Monoclinic Rb2LiIrI5Br from first principles

This crystal was modelled from Rb2LiIrBr6 (P-3m1; itself a constructed crystal) by replacing 83.3% of the Br by I in an ordered pattern.

Structure relaxed by r2SCAN in our DFT code. Also run on that structure: G0W0@PBE (VASP). Relaxed separately: PBEsol (our DFT code).

Computing times, on virtual CPUs of a shared AMD EPYC server
Method | k-points | One run
r2SCAN (our DFT code) | 4×4×4 | 2.1 min on 1 CPU
PBEsol (our DFT code) | 4×4×4 | 66 s on 1 CPU
HSE06 (VASP) | 2×2×2 | not given
G0W0@PBE (VASP) | 2×2×2 | not given
evGW0@r2SCAN (VASP) | 2×2×2 | not given
One run is the wall time to compute the 10-atom cell from scratch, at fixed geometry with those k-points, plus any analysis of its bands, orbitals and charges, which differs between methods.

The G0W0@PBE gap is rough, as its basis and k-mesh aren't fully converged. Spin-orbit coupling is left out of the properties listed below, though the crystal holds I and Ir. The formation energy's elemental references include the Br2 molecule and the I2 molecule.

Monoclinic, Cm (No. 8), with a = 13.704 Å, b = 7.939 Å, c = 6.971 Å, β = 97.8°
Li 2a (0.0097, 0, 0.014)
I 4b (0.0900, 0.239, 0.739), 4b (0.4119, 0.260, 0.262), 2a (0.8482, 0, 0.701)
Br 2a (0.1458, 0, 0.307)
Rb 2a (0.6507, 0, 0.287), 2a (0.3416, 0, 0.690)
Ir 2a (0.0004, 0, 0.500)

Li has 1 Br at 2.57 and 5 I at 2.89 to 3.01 Å; Ir has 1 Br at 2.55 and 5 I at 2.66 to 2.70 Å.

At 0 K, r2SCAN finds a vibration that is very soft or unstable.

Property | r2SCAN | G0W0@PBE | PBEsol
Band gap (eV) | 1.77 | 2.89 | 1.40
Formation energy (eV/atom) | −1.214 | n/a | −1.097
Volume per atom (Å³) | 37.57 | n/a | 35.86
Harmonic-mean electron mass (m_e) | 0.904 | n/a | 0.803
Long-wavelength refractive index | 1.93 | n/a | 2.05

In r2SCAN the gap is indirect; the valence edge is mainly Ir d and I p; the conduction edge is mainly Ir d and I p. The self-consistent evGW0@r2SCAN in the program VASP gives a band gap of 3.44 eV.